Relaxed crystal structures

CsIr3Te8 (C2/m), relaxed in r2SCAN:
{"group": "C2/m", "cell": {"a": 22.02, "b": 3.921, "c": 9.614, "beta": 113.65}, "sites": [["Cs", "2a", 0, 0, 0], ["Ir", "2c", 0, 0, 0.5], ["Ir", "4i", 0.3044, 0, 0.194], ["Te", "4i", 0.1078, 0, 0.7692], ["Te", "4i", 0.2861, 0, 0.8982], ["Te", "4i", 0.3175, 0, 0.4706], ["Te", "4i", 0.457, 0, 0.6208]]}

CsIr3Te8 (P-1), no spin, relaxed in r2SCAN:
{"group": "P-1", "cell": {"a": 11.202, "b": 7.893, "c": 9.731, "alpha": 90.12, "beta": 113.56, "gamma": 79.67}, "sites": [["Cs", "1a", 0, 0, 0], ["Cs", "1c", 0, 0.5, 0], ["Ir", "1b", 0, 0, 0.5], ["Ir", "1g", 0, 0.5, 0.5], ["Ir", "2i", 0.6098, 0.8524, 0.1947], ["Ir", "2i", 0.6104, 0.3432, 0.1902], ["Te", "2i", 0.2134, 0.9479, 0.7742], ["Te", "2i", 0.2171, 0.4451, 0.7675], ["Te", "2i", 0.573, 0.855, 0.9036], ["Te", "2i", 0.5676, 0.3581, 0.8946], ["Te", "2i", 0.6372, 0.887, 0.4646], ["Te", "2i", 0.633, 0.3014, 0.459], ["Te", "2i", 0.917, 0.7726, 0.62], ["Te", "2i", 0.9139, 0.2708, 0.618]]}

CsIr3Te8 (P-1), relaxed in r2SCAN:
{"group": "P-1", "cell": {"a": 11.765, "b": 7.861, "c": 10.661, "alpha": 100.53, "beta": 56.2, "gamma": 80.37}, "sites": [["Cs", "2i", 0.4993, 0.2511, 0.4978], ["Ir", "1a", 0, 0, 0], ["Ir", "1c", 0, 0.5, 0], ["Ir", "2i", 0.3263, 0.1816, 0.0511], ["Ir", "2i", 0.3167, 0.6869, 0.0659], ["Te", "2i", 0.9161, 0.1468, 0.2871], ["Te", "2i", 0.9157, 0.5374, 0.2872], ["Te", "2i", 0.2013, 0.1741, 0.897], ["Te", "2i", 0.191, 0.6833, 0.9237], ["Te", "2i", 0.1735, 0.029, 0.2611], ["Te", "2i", 0.1721, 0.5145, 0.2617], ["Te", "2i", 0.5021, 0.1633, 0.1359], ["Te", "2i", 0.5016, 0.6541, 0.1403]]}

KIr3Te8 (P-1), relaxed in r2SCAN:
{"group": "P-1", "cell": {"a": 11.72, "b": 7.857, "c": 10.294, "alpha": 100.95, "beta": 54.99, "gamma": 80.34}, "sites": [["K", "2i", 0.4992, 0.2505, 0.4981], ["Ir", "1a", 0, 0, 0], ["Ir", "1c", 0, 0.5, 0], ["Ir", "2i", 0.3245, 0.1828, 0.054], ["Ir", "2i", 0.3144, 0.6885, 0.0694], ["Te", "2i", 0.9052, 0.1546, 0.3044], ["Te", "2i", 0.9045, 0.5443, 0.3045], ["Te", "2i", 0.2056, 0.171, 0.8899], ["Te", "2i", 0.1945, 0.681, 0.9179], ["Te", "2i", 0.1653, 0.0347, 0.2757], ["Te", "2i", 0.1641, 0.5203, 0.2748], ["Te", "2i", 0.4982, 0.1666, 0.1451], ["Te", "2i", 0.4977, 0.6577, 0.1493]]}

Tl3Ir5Te10 (C2/m), relaxed in r2SCAN:
{"group": "C2/m", "cell": {"a": 6.946, "b": 20.232, "c": 8.789, "beta": 120.98}, "sites": [["Tl", "2c", 0, 0, 0.5], ["Tl", "4h", 0, 0.2001, 0.5], ["Ir", "2a", 0, 0, 0], ["Ir", "4g", 0, 0.2015, 0], ["Ir", "4g", 0, 0.4015, 0], ["Te", "4i", 0.4529, 0, 0.1784], ["Te", "8j", 0.4493, 0.2001, 0.1762], ["Te", "8j", 0.4471, 0.4002, 0.175]]}

KTl2Pt2Ir3Te10 (C2/m), relaxed in r2SCAN:
{"group": "C2/m", "cell": {"a": 6.979, "b": 20.223, "c": 9.103, "beta": 120.4}, "sites": [["K", "2c", 0, 0, 0.5], ["Tl", "4h", 0, 0.2015, 0.5], ["Ir", "2a", 0, 0, 0], ["Ir", "4g", 0, 0.2011, 0], ["Pt", "4g", 0, 0.4004, 0], ["Te", "4i", 0.4411, 0, 0.171], ["Te", "8j", 0.4453, 0.2006, 0.1714], ["Te", "8j", 0.4506, 0.399, 0.171]]}

Tl3Pt2Ir3Te10 (C2/m), relaxed in r2SCAN:
{"group": "C2/m", "cell": {"a": 6.984, "b": 20.237, "c": 9, "beta": 120.82}, "sites": [["Tl", "2c", 0, 0, 0.5], ["Tl", "4h", 0, 0.1998, 0.5], ["Ir", "2a", 0, 0, 0], ["Ir", "4g", 0, 0.2011, 0], ["Pt", "4g", 0, 0.4005, 0], ["Te", "4i", 0.4451, 0, 0.1751], ["Te", "8j", 0.4464, 0.2003, 0.1734], ["Te", "8j", 0.452, 0.3995, 0.1734]]}

CsIr3Te8 (Cm), no spin, relaxed in r2SCAN:
{"group": "Cm", "cell": {"a": 24.99, "b": 4.048, "c": 9.198, "beta": 124.52}, "sites": [["Cs", "2a", 0.7698, 0, 0.4641], ["Ir", "2a", 0.0066, 0, 0.0329], ["Ir", "2a", 0.6002, 0, 0.8687], ["Ir", "2a", 0.409, 0, 0.1826], ["Te", "2a", 0.7076, 0, 0.8798], ["Te", "2a", 0.2965, 0, 0.1421], ["Te", "2a", 0.074, 0, 0.6472], ["Te", "2a", 0.9311, 0, 0.4013], ["Te", "2a", 0.1235, 0, 0.0906], ["Te", "2a", 0.8882, 0, 0.9651], ["Te", "2a", 0.4841, 0, 0.8145], ["Te", "2a", 0.5263, 0, 0.2468]]}

CsPtIrTe3 (C2/m), relaxed in r2SCAN:
{"group": "C2/m", "cell": {"a": 20.448, "b": 3.991, "c": 9.803, "beta": 109.7}, "sites": [["Cs", "4i", 0.496, 0, 0.7674], ["Ir", "4i", 0.2549, 0, 0.6795], ["Pt", "4i", 0.6733, 0, 0.0003], ["Te", "4i", 0.1615, 0, 0.8186], ["Te", "4i", 0.8459, 0, 0.829], ["Te", "4i", 0.6839, 0, 0.5217]]}

TlIr3Sb2Te6 (C2/m), relaxed in r2SCAN:
{"group": "C2/m", "cell": {"a": 17.915, "b": 4.039, "c": 9.719, "beta": 104.14}, "sites": [["Tl", "2d", 0, 0.5, 0.5], ["Ir", "2a", 0, 0, 0], ["Ir", "4i", 0.7035, 0, 0.3211], ["Sb", "4i", 0.7146, 0, 0.0643], ["Te", "4i", 0.0994, 0, 0.2671], ["Te", "4i", 0.3019, 0, 0.4063], ["Te", "4i", 0.5629, 0, 0.8892]]}

KCoIr2Te8 (P-1), relaxed in r2SCAN:
{"group": "P-1", "cell": {"a": 11.622, "b": 7.756, "c": 10.235, "alpha": 100.83, "beta": 55.37, "gamma": 80.37}, "sites": [["K", "2i", 0.4999, 0.249, 0.4976], ["Co", "1a", 0, 0, 0], ["Co", "1c", 0, 0.5, 0], ["Ir", "2i", 0.3225, 0.1833, 0.0543], ["Ir", "2i", 0.3134, 0.6886, 0.0688], ["Te", "2i", 0.9052, 0.1473, 0.2936], ["Te", "2i", 0.9045, 0.546, 0.2937], ["Te", "2i", 0.1989, 0.1739, 0.8944], ["Te", "2i", 0.184, 0.6859, 0.9264], ["Te", "2i", 0.1607, 0.0357, 0.2774], ["Te", "2i", 0.1596, 0.5223, 0.2768], ["Te", "2i", 0.4978, 0.1665, 0.1462], ["Te", "2i", 0.4977, 0.658, 0.1503]]}
